Relaxed structures from a DFT study of interstitial H in amorphous In-Ga-Zn oxide (In:Ga:Zn = 2:3:1)

They can include metastable forms and reference structures, such as a clean host or a free molecule. Learned potentials proposed many of the starting structures, and made any amorphous part.

A periodic cell (Ga36HIn24O102Zn12, charge +1), relaxed in r2SCAN:
175
Lattice="12.9451 0 0 0 12.9451 0 0 0 12.9451" pbc="T T T"
Ga 3.458 9.232 0.031
In 12.92 3.463 0.171
O 0.228 1.304 0.327
In 2.83 5.71 0.272
O 10.254 9.19 0.3
O 11.909 5.298 0.373
O 5.694 0.115 0.516
O 7.112 3.435 0.563
Ga 12.749 6.899 0.637
O 0.735 11.598 0.551
In 7.782 0.246 0.655
O 9.328 1.782 0.917
O 6.527 6.333 0.892
Zn 5.3 3.394 0.955
O 1.741 4.036 1.04
O 0.05 9.259 1.398
In 1.83 0.639 1.525
O 1.47 6.916 1.514
O 6.844 9.281 1.549
O 4.205 4.873 1.647
O 4.028 2.207 1.716
In 8.117 7.619 1.661
In 11.18 1.115 1.752
O 8.967 5.344 1.89
O 3.112 9.444 1.88
Ga 8.083 2.766 2.034
O 11.857 3.057 2.049
Ga 10.988 8.933 1.979
O 8.443 11.758 2.026
O 11.663 7.184 2.151
Ga 12.889 11.156 2.227
In 10.991 5.095 2.342
Ga 2.879 3.537 2.422
In 5.19 0.594 2.529
O 7.143 1.287 2.501
Ga 1.494 8.663 2.521
O 11.136 10.721 2.488
Zn 5.533 5.881 2.706
Ga 7.155 10.63 2.741
O 12.821 0.024 2.776
O 3.161 12.562 2.812
O 9.463 8.476 2.971
Ga 3.761 10.78 2.993
O 5.506 11.402 3.112
O 1.835 2.064 3.208
Zn 0.957 5.923 3.308
O 6.494 4.186 3.437
O 1.058 10.337 3.436
O 9.021 3.359 3.522
Zn 0.121 3.017 3.649
O 7.278 6.734 3.605
O 10.44 0.737 3.733
Ga 8.251 5.117 3.684
In 9.752 11.692 3.718
O 2.343 4.668 3.832
O 12.386 4.857 3.928
O 1.233 7.684 4.068
O 4.602 6.543 4.335
O 8.201 10.454 4.274
O 4.9 1.587 4.461
O 9.825 5.909 4.533
Ga 12.372 0.138 4.648
Ga 9.757 7.773 4.624
O 3.333 10.254 4.74
In 2.813 0.868 4.772
Ga 5.651 3.284 4.77
In 9.218 1.916 5.034
Ga 3.362 5.474 5.125
Ga 1.57 10.754 5.141
O 12.602 1.878 5.178
O 11.299 8.678 5.183
O 11.3 11.704 5.263
O 1.168 12.521 5.315
O 5.936 9.155 5.434
O 7.933 0.332 5.464
In 6.229 7.13 5.451
Ga 0.121 8.055 5.461
O 4.391 4.097 5.838
In 11.362 4.99 5.862
Ga 7.593 9.91 5.883
Ga 4.723 10.617 5.917
O 8.442 8.086 5.967
O 6.845 2.797 6.124
O 4.078 12.525 6.063
In 5.942 0.689 6.247
O 10.091 3.346 6.221
O 12.717 6.585 6.419
O 0.774 9.613 6.391
O 6.421 11.37 6.44
O 2.375 1.94 6.625
O 2.566 6.215 6.6
Ga 0.547 2.31 6.737
O 7.284 5.631 6.668
In 11.374 10.222 6.68
O 0.163 4.08 6.848
O 9.03 10.66 7.051
Ga 8.433 12.489 7.085
O 9.861 0.669 7.342
Ga 8.621 6.736 7.319
Zn 3.642 3.306 7.531
Ga 6.733 4.035 7.511
Ga 1.029 5.583 7.516
O 10.275 6.04 7.482
Zn 3.121 0.354 7.733
H 4.94 8.44 7.66
O 4.3 10.039 7.664
O 5.377 7.552 7.808
O 4.861 1.6 7.873
In 9.911 2.648 8.143
O 12.877 1.384 8.185
Zn 3.726 6.396 8.17
O 11.055 8.77 8.279
Zn 5.814 11.13 8.343
In 2.316 9.714 8.353
O 2.156 11.79 8.401
O 7.121 12.857 8.383
O 5.177 4.569 8.465
O 11.864 11.351 8.494
O 7.952 3.239 8.716
O 2.422 4.62 8.699
Ga 11.393 6.883 8.689
O 8.253 7.662 8.842
Zn 0.493 12.544 8.757
O 0.201 6.405 9.005
In 9.016 9.627 8.995
Zn 10.573 12.739 8.955
O 11.234 3.955 9.141
O 2.948 7.855 9.221
O 6.976 10.107 9.447
O 0.63 9.315 9.541
Ga 4.949 1.396 9.708
O 3.118 1.523 9.727
In 6.383 7.986 9.653
Ga 11.887 9.915 9.745
O 10.474 1.424 9.927
In 12.388 2.354 9.973
O 9.436 11.545 9.993
Ga 5.198 4.533 10.323
In 7.493 12.287 10.38
Ga 7.724 2.763 10.517
Ga 2.155 4.456 10.509
O 10.709 6.43 10.462
In 1.279 7.579 10.498
O 5.868 2.794 10.592
O 5.332 12.724 10.551
O 0.443 0.383 10.684
Ga 10.569 4.613 10.738
O 10.292 9.229 10.657
O 6.134 6.017 10.871
Ga 2.042 1.277 11.147
O 1.173 2.989 11.117
O 8.806 4.116 11.208
O 8.078 1.173 11.379
O 3.764 4.472 11.44
O 12.185 10.85 11.473
O 1.469 5.818 11.578
O 6.36 8.543 11.621
O 11.342 3.171 11.743
Ga 10.444 7.781 11.842
Zn 10.011 1.608 11.884
O 1.937 9.152 11.99
O 12.439 7.954 12.064
In 9.973 10.916 12.109
Ga 4.512 12.437 12.239
O 7.879 11.427 12.282
Ga 12.673 12.628 12.264
Ga 5.693 7.055 12.391
O 2.9 0.398 12.512
Ga 0.321 9.758 12.56
O 4.581 10.618 12.578
O 8.974 7.011 12.67
Zn 6.523 10.087 12.743
O 3.975 7.454 12.815
O 10.861 12.835 12.766
In 8.092 5.159 12.86

A periodic cell (Ga36HIn24O102Zn12, charge +1), relaxed in HSE06:
175
Lattice="12.9451 0 0 0 12.9451 0 0 0 12.9451" pbc="T T T"
Ga 3.458 9.226 0.021
In 12.923 3.445 0.173
O 0.258 1.301 0.324
In 2.828 5.713 0.257
O 10.266 9.215 0.286
O 11.946 5.284 0.384
O 5.692 0.083 0.528
O 0.73 11.594 0.547
O 7.129 3.449 0.588
Ga 12.761 6.898 0.627
In 7.772 0.232 0.67
O 9.322 1.752 0.927
O 6.549 6.334 0.881
Zn 5.312 3.401 0.964
O 1.749 4.034 1.016
O 0.056 9.256 1.386
In 1.833 0.634 1.528
O 1.475 6.916 1.499
O 4.204 4.881 1.622
O 6.86 9.299 1.55
O 4.042 2.216 1.728
In 8.101 7.632 1.667
In 11.166 1.104 1.764
O 8.997 5.288 1.902
O 3.123 9.443 1.871
Ga 8.092 2.746 2.04
O 11.851 3.036 2.039
Ga 10.986 8.922 1.961
O 8.448 11.765 2.042
O 11.664 7.181 2.128
Ga 12.893 11.146 2.217
In 11.015 5.096 2.32
Ga 2.878 3.541 2.403
In 5.181 0.594 2.527
O 7.121 1.283 2.479
Ga 1.501 8.662 2.5
O 11.153 10.692 2.51
Zn 5.529 5.868 2.705
Ga 7.153 10.647 2.744
O 12.801 0.013 2.766
O 3.162 12.563 2.804
O 9.47 8.454 2.96
Ga 3.755 10.779 2.993
O 5.499 11.401 3.102
O 1.841 2.061 3.198
Zn 0.956 5.925 3.312
O 1.091 10.346 3.406
O 6.486 4.198 3.463
Zn 0.113 3 3.643
O 8.984 3.325 3.551
O 7.292 6.724 3.585
O 10.427 0.713 3.736
Ga 8.259 5.098 3.68
In 9.77 11.664 3.714
O 2.357 4.683 3.807
O 12.377 4.846 3.911
O 1.21 7.697 4.046
O 4.619 6.535 4.347
O 8.199 10.46 4.274
O 4.898 1.584 4.46
O 9.814 5.9 4.546
Ga 12.382 0.119 4.643
Ga 9.756 7.763 4.618
O 3.34 10.254 4.741
In 2.812 0.871 4.767
Ga 5.642 3.283 4.781
In 9.241 1.895 5.046
Ga 3.364 5.472 5.12
Ga 1.572 10.741 5.123
O 12.608 1.857 5.174
O 11.284 8.671 5.195
O 11.301 11.696 5.267
O 1.179 12.509 5.289
In 6.255 7.134 5.419
Ga 0.107 8.054 5.448
O 7.913 0.366 5.495
O 5.941 9.144 5.481
O 4.358 4.08 5.825
In 11.356 4.983 5.855
Ga 7.593 9.919 5.884
Ga 4.719 10.618 5.931
O 8.437 8.084 5.95
O 4.075 12.527 6.046
In 5.924 0.696 6.242
O 6.808 2.807 6.151
O 10.109 3.325 6.227
O 12.721 6.565 6.375
O 0.745 9.619 6.36
O 6.415 11.378 6.434
O 2.364 1.93 6.615
O 2.555 6.209 6.586
Ga 0.54 2.307 6.736
O 7.269 5.654 6.681
In 11.393 10.218 6.679
O 0.154 4.075 6.84
O 9.011 10.665 7.057
Ga 8.412 12.492 7.094
Ga 8.622 6.748 7.309
O 9.837 0.672 7.357
Zn 3.638 3.303 7.528
Ga 6.736 4.048 7.521
Ga 1.014 5.584 7.5
O 10.276 6.053 7.473
Zn 3.126 0.346 7.717
H 4.944 8.45 7.709
O 4.295 10.065 7.679
O 4.845 1.559 7.885
O 5.361 7.565 7.877
In 9.908 2.645 8.147
O 12.884 1.398 8.196
Zn 3.692 6.439 8.159
O 11.054 8.783 8.28
Zn 5.837 11.124 8.348
In 2.331 9.748 8.403
O 2.151 11.803 8.415
O 7.119 12.836 8.405
O 5.176 4.543 8.461
O 11.86 11.354 8.492
O 7.967 3.258 8.722
O 2.411 4.642 8.696
Ga 11.37 6.893 8.698
O 8.266 7.681 8.827
Zn 0.486 12.555 8.776
O 0.183 6.429 8.977
In 9.016 9.643 8.995
Zn 10.564 12.74 8.955
O 11.219 3.945 9.149
O 2.91 7.884 9.215
O 6.987 10.099 9.459
O 0.624 9.332 9.55
Ga 4.944 1.4 9.723
In 6.416 7.982 9.668
Ga 11.882 9.924 9.743
O 3.125 1.554 9.763
O 10.487 1.427 9.927
In 12.383 2.36 9.976
O 9.435 11.548 10.004
Ga 5.191 4.535 10.312
In 7.501 12.304 10.394
Ga 7.726 2.781 10.519
Ga 2.152 4.459 10.501
O 10.702 6.43 10.468
In 1.259 7.582 10.48
O 5.875 2.804 10.583
O 5.342 12.739 10.571
O 0.447 0.392 10.696
Ga 10.56 4.611 10.737
O 10.291 9.233 10.652
O 6.112 6.027 10.853
O 1.159 2.999 11.107
Ga 2.04 1.29 11.166
O 8.799 4.134 11.222
O 8.084 1.19 11.37
O 3.758 4.476 11.424
O 12.184 10.853 11.472
O 1.486 5.839 11.557
O 6.394 8.526 11.63
O 11.34 3.178 11.746
Ga 10.445 7.793 11.845
Zn 10.014 1.603 11.886
O 1.933 9.144 11.989
O 12.432 7.951 12.062
In 9.98 10.928 12.099
Ga 4.509 12.43 12.242
O 7.893 11.439 12.284
Ga 12.681 12.63 12.269
Ga 5.699 7.046 12.385
O 2.903 0.397 12.52
O 4.577 10.606 12.545
Ga 0.32 9.757 12.551
O 9.014 7.001 12.721
Zn 6.526 10.086 12.733
O 3.987 7.451 12.814
O 10.876 12.836 12.775
In 8.122 5.155 12.893

A periodic cell (Ga36HIn24O102Zn12, charge +1), relaxed in r2SCAN:
175
Lattice="12.9451 0 0 0 12.9451 0 0 0 12.9451" pbc="T T T"
Ga 3.491 9.199 0.039
In 0.005 3.446 0.178
O 0.315 1.293 0.307
In 2.859 5.697 0.26
O 10.295 9.175 0.314
O 11.931 5.285 0.367
O 5.706 0.114 0.47
In 7.795 0.224 0.646
O 7.098 3.433 0.572
O 0.753 11.572 0.555
Ga 12.759 6.89 0.652
O 9.346 1.759 0.927
Zn 5.285 3.346 0.934
O 6.49 6.466 0.885
O 1.764 4.032 1.027
O 0.075 9.244 1.428
O 6.902 9.305 1.419
In 1.908 0.66 1.514
O 1.489 6.903 1.513
O 4.215 4.835 1.644
In 8.142 7.614 1.624
O 3.987 2.16 1.684
In 11.192 1.081 1.765
O 8.931 5.35 1.844
O 3.166 9.412 1.904
Ga 8.094 2.761 1.998
O 11.865 3.03 2.033
Ga 11.011 8.927 2.001
O 8.487 11.753 2.017
O 11.658 7.164 2.153
In 10.957 5.071 2.307
Ga 12.931 11.15 2.251
Ga 2.881 3.537 2.426
In 5.197 0.569 2.504
O 7.14 1.281 2.483
Ga 1.529 8.644 2.527
O 11.175 10.71 2.526
Zn 5.531 5.927 2.648
Ga 7.174 10.616 2.664
O 12.845 0.017 2.782
O 3.179 12.545 2.846
O 9.459 8.492 2.959
Ga 3.772 10.751 3.061
O 5.522 11.375 3.067
O 1.842 2.068 3.219
Zn 0.916 5.912 3.304
O 6.477 4.223 3.443
O 1.156 10.348 3.434
O 9.02 3.367 3.489
Zn 0.11 3.008 3.646
Ga 8.229 5.127 3.636
O 7.274 6.762 3.595
O 10.45 0.713 3.738
In 9.746 11.661 3.739
O 2.331 4.68 3.822
O 12.349 4.841 3.915
O 1.198 7.672 4.069
O 4.581 6.583 4.295
O 8.14 10.453 4.268
O 4.893 1.604 4.447
O 9.803 5.911 4.501
Ga 9.739 7.774 4.609
Ga 12.372 0.118 4.651
In 2.812 0.856 4.776
Ga 5.641 3.318 4.771
O 3.382 10.237 4.843
In 9.226 1.925 4.998
Ga 3.344 5.516 5.1
O 12.602 1.863 5.173
O 11.284 8.687 5.175
Ga 1.592 10.738 5.174
O 11.3 11.685 5.271
O 1.172 12.507 5.331
In 6.223 7.118 5.42
O 7.972 0.329 5.451
Ga 0.099 8.052 5.47
O 5.936 9.131 5.671
O 4.395 4.162 5.839
In 11.282 5.007 5.842
O 8.443 8.098 5.936
Ga 7.605 9.931 5.922
O 6.861 2.788 6.089
Ga 4.745 10.593 6.088
O 4.077 12.51 6.102
In 5.959 0.691 6.173
O 10.06 3.352 6.218
O 12.603 6.597 6.436
O 0.782 9.591 6.406
O 2.431 6.259 6.518
O 6.427 11.433 6.5
O 2.39 1.977 6.611
Ga 0.555 2.315 6.717
O 7.283 5.623 6.707
In 11.329 10.208 6.696
O 0.105 4.072 6.822
O 9.025 10.678 7.077
Ga 8.467 12.527 7.093
O 9.937 0.657 7.326
Ga 8.545 6.828 7.375
Zn 3.715 3.337 7.523
Ga 6.84 3.965 7.522
Ga 0.944 5.573 7.469
O 10.178 6.07 7.541
Zn 3.118 0.412 7.736
O 4.89 1.581 7.835
O 5.271 7.112 7.784
H 5.784 6.309 7.983
O 4.444 10.096 7.956
In 9.988 2.625 8.138
O 12.905 1.393 8.175
Zn 3.446 6.485 8.156
O 11.015 8.765 8.299
O 7.224 0.083 8.411
In 2.325 9.775 8.426
Zn 5.768 11.547 8.441
O 2.16 11.816 8.364
O 5.313 4.417 8.53
O 11.885 11.333 8.491
O 8.039 3.196 8.734
O 2.456 4.685 8.655
Ga 11.39 6.885 8.678
O 7.846 7.899 8.68
Zn 0.484 12.544 8.74
O 0.222 6.44 8.986
Zn 10.603 12.729 8.96
O 11.284 3.956 9.144
In 8.938 9.626 9.062
In 5.815 8.613 9.214
O 3.039 7.973 9.318
O 0.618 9.307 9.549
O 6.955 10.386 9.458
Ga 4.987 1.388 9.671
O 3.151 1.509 9.695
Ga 11.863 9.906 9.754
O 10.509 1.413 9.937
In 12.426 2.342 9.976
O 9.5 11.532 10.013
Ga 5.292 4.417 10.386
In 7.581 12.328 10.396
Ga 7.789 2.725 10.528
Ga 2.191 4.457 10.472
O 10.718 6.42 10.458
In 1.274 7.598 10.538
O 5.344 12.672 10.461
O 5.931 2.669 10.637
O 0.476 0.364 10.672
Ga 10.604 4.598 10.748
O 10.269 9.207 10.673
Ga 2.078 1.264 11.128
O 1.224 2.982 11.078
O 6.365 5.612 11.232
O 8.894 4.025 11.263
O 6.141 8.506 11.281
O 8.138 1.15 11.432
O 3.785 4.448 11.399
O 1.507 5.813 11.548
O 12.192 10.834 11.479
O 11.41 3.152 11.739
Zn 10.062 1.628 11.912
Ga 10.449 7.762 11.852
O 1.948 9.15 12.016
O 12.456 7.944 12.074
In 10 10.908 12.143
Ga 5.714 7.032 12.244
Ga 4.546 12.393 12.19
O 7.896 11.38 12.273
Ga 12.716 12.621 12.268
O 2.939 0.356 12.47
O 4.604 10.576 12.514
O 8.956 7.013 12.634
Ga 0.331 9.76 12.588
Zn 6.536 9.965 12.552
In 7.962 5.184 12.754
O 3.994 7.422 12.756
O 10.91 12.836 12.786

A periodic cell (Ga36HIn24O102Zn12, charge +1), relaxed in HSE06:
175
Lattice="12.9451 0 0 0 12.9451 0 0 0 12.9451" pbc="T T T"
Ga 3.491 9.191 0.027
In 0.013 3.422 0.175
In 2.849 5.694 0.248
O 0.432 1.302 0.266
O 10.308 9.2 0.291
O 11.969 5.267 0.37
O 5.705 0.07 0.488
O 0.747 11.559 0.542
O 7.088 3.449 0.585
Ga 12.763 6.89 0.639
In 7.783 0.207 0.66
O 9.32 1.733 0.929
Zn 5.268 3.33 0.918
O 6.5 6.462 0.89
O 1.762 4.032 1.022
O 0.074 9.236 1.409
O 6.904 9.316 1.426
In 1.986 0.716 1.501
O 1.491 6.902 1.487
O 4.209 4.825 1.626
In 8.124 7.622 1.619
O 3.966 2.144 1.682
In 11.14 1.065 1.794
O 8.948 5.292 1.837
O 3.181 9.404 1.891
Ga 8.082 2.75 1.992
O 11.855 2.991 2.002
Ga 11.007 8.921 1.978
O 8.47 11.759 2.044
O 11.644 7.159 2.118
Ga 12.938 11.163 2.233
In 10.969 5.066 2.265
Ga 2.876 3.552 2.425
In 5.189 0.554 2.514
O 7.105 1.283 2.458
Ga 1.532 8.648 2.49
O 11.196 10.684 2.545
Zn 5.527 5.905 2.649
Ga 7.154 10.623 2.676
O 12.802 0.022 2.769
O 3.179 12.555 2.847
O 9.453 8.478 2.93
Ga 3.738 10.748 3.074
O 5.496 11.363 3.07
O 1.852 2.079 3.229
Zn 0.916 5.91 3.3
O 1.215 10.381 3.374
O 8.979 3.329 3.503
O 6.465 4.231 3.468
Zn 0.09 2.98 3.626
Ga 8.234 5.104 3.62
O 7.296 6.752 3.575
O 10.408 0.69 3.747
In 9.755 11.621 3.736
O 2.353 4.712 3.811
O 12.334 4.823 3.873
O 1.159 7.691 4.022
O 4.61 6.577 4.313
O 8.129 10.446 4.271
O 4.887 1.598 4.452
O 9.781 5.896 4.505
Ga 12.364 0.106 4.644
Ga 9.691 7.758 4.585
In 2.801 0.85 4.783
Ga 5.632 3.314 4.786
O 3.365 10.241 4.865
In 9.224 1.911 5.01
Ga 3.357 5.524 5.109
Ga 1.561 10.721 5.149
O 12.598 1.847 5.166
O 11.212 8.666 5.164
O 11.277 11.689 5.273
O 1.164 12.495 5.308
In 6.26 7.137 5.387
Ga 0.03 8.049 5.401
O 7.938 0.36 5.483
O 5.921 9.124 5.724
O 4.372 4.148 5.838
In 11.278 4.997 5.816
O 8.4 8.084 5.918
Ga 7.584 9.949 5.928
O 6.833 2.799 6.112
Ga 4.718 10.591 6.123
O 4.056 12.514 6.112
In 5.933 0.693 6.179
O 10.071 3.339 6.213
O 0.62 9.616 6.286
O 12.611 6.569 6.355
O 2.443 6.267 6.522
O 6.398 11.443 6.497
O 2.377 1.968 6.609
Ga 0.545 2.314 6.71
O 7.253 5.649 6.731
In 11.393 10.199 6.672
O 0.104 4.072 6.807
O 8.998 10.688 7.073
Ga 8.46 12.535 7.096
O 9.921 0.672 7.328
Ga 0.933 5.587 7.435
Ga 8.548 6.829 7.36
Zn 3.706 3.346 7.532
Ga 6.834 3.976 7.532
O 10.184 6.087 7.522
Zn 3.121 0.427 7.746
O 4.889 1.56 7.853
O 5.272 7.122 7.907
H 5.771 6.301 8.038
O 4.474 10.108 8.008
In 9.982 2.633 8.135
O 12.913 1.399 8.178
Zn 3.423 6.538 8.17
O 11.029 8.783 8.29
O 7.239 0.065 8.433
O 2.186 11.835 8.442
O 5.316 4.407 8.543
O 11.891 11.341 8.48
Zn 5.815 11.531 8.457
O 8.048 3.212 8.736
O 2.449 4.706 8.652
Ga 11.364 6.896 8.684
O 7.919 7.908 8.688
In 2.461 9.851 8.701
Zn 0.485 12.549 8.752
O 0.2 6.465 8.941
Zn 10.61 12.741 8.943
In 8.985 9.654 9.036
O 11.272 3.948 9.148
In 5.938 8.584 9.26
O 3.012 7.969 9.393
O 7.005 10.376 9.481
O 0.631 9.321 9.556
Ga 4.992 1.384 9.688
O 3.164 1.527 9.728
Ga 11.878 9.924 9.744
O 10.517 1.423 9.927
In 12.424 2.346 9.969
O 9.524 11.543 10.018
Ga 5.292 4.414 10.393
In 7.611 12.335 10.406
Ga 7.796 2.732 10.525
Ga 2.194 4.456 10.459
O 10.715 6.417 10.461
In 1.224 7.58 10.53
O 5.371 12.674 10.472
O 5.942 2.672 10.635
O 0.476 0.371 10.674
Ga 10.601 4.592 10.747
O 10.287 9.212 10.656
Ga 2.07 1.273 11.145
O 1.216 2.989 11.052
O 6.36 5.604 11.25
O 8.893 4.033 11.27
O 6.181 8.488 11.312
O 8.148 1.16 11.423
O 3.781 4.446 11.394
O 1.514 5.814 11.531
O 12.196 10.845 11.472
O 11.415 3.153 11.736
Ga 10.443 7.776 11.845
Zn 10.068 1.625 11.91
O 1.95 9.158 12.002
O 12.454 7.94 12.064
In 10.029 10.923 12.12
Ga 4.56 12.377 12.183
Ga 5.711 7.02 12.259
O 7.93 11.393 12.277
Ga 12.743 12.638 12.281
O 2.965 0.345 12.455
O 4.606 10.555 12.467
Ga 0.335 9.77 12.579
Zn 6.552 9.975 12.56
O 8.981 7.003 12.667
In 7.966 5.183 12.762
O 3.997 7.413 12.763
O 10.945 12.856 12.805

A periodic cell (Ga36HIn24O102Zn12, charge +1), relaxed in r2SCAN:
175
Lattice="12.9451 0 0 0 12.9451 0 0 0 12.9451" pbc="T T T"
Ga 3.485 9.223 0.032
In -0.001 3.441 0.188
O 0.256 1.284 0.327
O 11.892 5.264 0.317
In 2.855 5.712 0.261
O 10.249 9.21 0.292
O 5.719 0.176 0.516
O 0.722 11.573 0.543
In 7.799 0.299 0.554
O 7.082 3.34 0.569
Ga 12.753 6.857 0.591
O 6.486 6.453 0.923
O 9.334 1.775 0.963
Zn 5.289 3.416 0.977
O 1.74 4.058 1.056
O 0.039 9.25 1.414
O 6.888 9.374 1.423
In 1.825 0.622 1.543
O 1.463 6.91 1.49
In 11.203 1.087 1.748
O 4.001 2.207 1.709
O 4.2 4.877 1.667
In 8.04 7.658 1.704
O 8.897 4.919 1.868
O 3.139 9.422 1.89
Ga 8.256 2.96 2.003
O 11.849 3.039 2.05
Ga 10.983 8.908 1.961
O 11.638 7.145 2.089
O 8.365 11.95 2.1
Ga 12.89 11.126 2.229
In 10.956 5.089 2.31
Ga 2.868 3.545 2.438
In 5.106 0.584 2.502
Ga 1.501 8.646 2.506
O 11.123 10.709 2.479
O 7.126 1.396 2.562
Zn 5.526 5.921 2.735
Ga 7.135 10.684 2.672
O 3.138 12.54 2.834
O 12.845 12.942 2.769
O 9.465 8.449 2.953
Ga 3.741 10.75 3.05
O 5.482 11.422 3.076
H 7.587 0.87 3.238
O 1.825 2.063 3.221
Zn 0.933 5.911 3.282
O 1.113 10.343 3.419
O 6.439 4.217 3.475
O 7.298 6.723 3.638
O 10.476 0.702 3.726
Zn 0.105 3.021 3.661
O 8.924 3.273 3.724
In 9.762 11.66 3.735
O 2.321 4.674 3.838
Ga 8.205 5.065 3.791
O 12.363 4.855 3.908
O 1.193 7.672 4.047
O 8.176 10.435 4.212
O 4.891 1.598 4.433
O 4.582 6.569 4.351
O 9.838 5.895 4.467
Ga 12.393 0.113 4.64
Ga 9.712 7.755 4.623
In 2.807 0.868 4.788
Ga 5.625 3.311 4.812
O 3.345 10.236 4.812
Ga 3.332 5.496 5.128
In 9.421 1.861 5.167
O 12.572 1.862 5.181
O 11.268 8.658 5.166
Ga 1.567 10.733 5.155
O 11.31 11.689 5.263
O 1.173 12.508 5.323
O 7.954 0.354 5.353
O 5.933 9.197 5.445
Ga 0.096 8.042 5.454
In 6.137 7.135 5.59
O 4.343 4.117 5.862
In 11.34 5.035 5.86
Ga 7.605 9.912 5.856
O 8.424 8.09 5.961
Ga 4.752 10.6 6.011
O 4.098 12.512 6.046
In 5.944 0.717 6.21
O 6.774 2.774 6.182
O 10.143 3.393 6.306
O 12.67 6.595 6.443
O 0.72 9.607 6.368
O 6.479 11.429 6.453
O 2.367 1.948 6.627
O 7.374 5.541 6.612
O 2.478 6.255 6.566
Ga 0.538 2.32 6.731
In 11.38 10.193 6.674
O 0.142 4.085 6.838
O 9.041 10.677 7.021
Ga 8.4 12.493 7.012
O 9.827 0.727 7.257
Ga 8.546 6.768 7.374
Ga 0.999 5.578 7.528
O 10.219 6.083 7.524
Zn 3.652 3.332 7.574
Ga 6.762 4.031 7.556
Zn 3.131 0.365 7.719
O 5.394 7.266 7.651
O 4.408 10.174 7.842
O 4.826 1.518 7.877
Zn 3.683 6.554 8.055
O 12.868 1.387 8.177
In 9.934 2.707 8.211
O 11.05 8.773 8.302
O 7.185 0.05 8.372
Zn 5.785 11.456 8.384
O 2.156 11.829 8.402
In 2.404 9.787 8.461
O 11.874 11.353 8.473
O 5.217 4.399 8.554
O 2.398 4.649 8.682
Ga 11.371 6.877 8.725
O 7.982 3.257 8.778
O 8.018 7.812 8.765
Zn 0.481 12.553 8.758
Zn 10.577 12.758 8.857
O 0.199 6.443 9.018
In 8.987 9.634 9
O 11.281 3.997 9.217
In 5.992 8.432 9.214
O 3.049 7.939 9.296
O 6.974 10.322 9.418
O 0.654 9.337 9.54
Ga 4.957 1.388 9.712
Ga 11.886 9.91 9.73
O 3.136 1.567 9.771
O 10.495 1.417 9.886
In 12.423 2.356 9.974
O 9.49 11.559 9.958
Ga 5.247 4.433 10.399
In 7.561 12.315 10.351
Ga 2.156 4.473 10.491
O 10.668 6.433 10.503
In 1.301 7.601 10.504
O 5.359 12.697 10.529
Ga 7.747 2.762 10.566
O 0.469 0.387 10.687
O 5.898 2.685 10.671
O 10.265 9.216 10.662
Ga 10.615 4.612 10.84
O 1.191 3 11.133
Ga 2.065 1.287 11.181
O 8.891 4.021 11.311
O 6.346 5.6 11.271
O 6.21 8.486 11.31
O 8.139 1.153 11.409
O 3.75 4.486 11.428
O 12.188 10.843 11.456
O 1.473 5.837 11.575
O 11.39 3.105 11.763
Zn 10.063 1.614 11.872
Ga 10.405 7.779 11.878
O 1.945 9.158 12.01
O 12.434 7.963 12.06
In 9.994 10.919 12.074
Ga 4.549 12.43 12.234
Ga 5.71 7.034 12.274
O 7.895 11.41 12.259
Ga 12.688 12.616 12.252
O 2.925 0.369 12.526
Zn 6.541 9.987 12.532
O 4.613 10.608 12.546
Ga 0.314 9.747 12.566
In 7.934 5.16 12.792
O 9.028 6.942 12.826
O 3.999 7.448 12.765
O 10.874 12.842 12.76
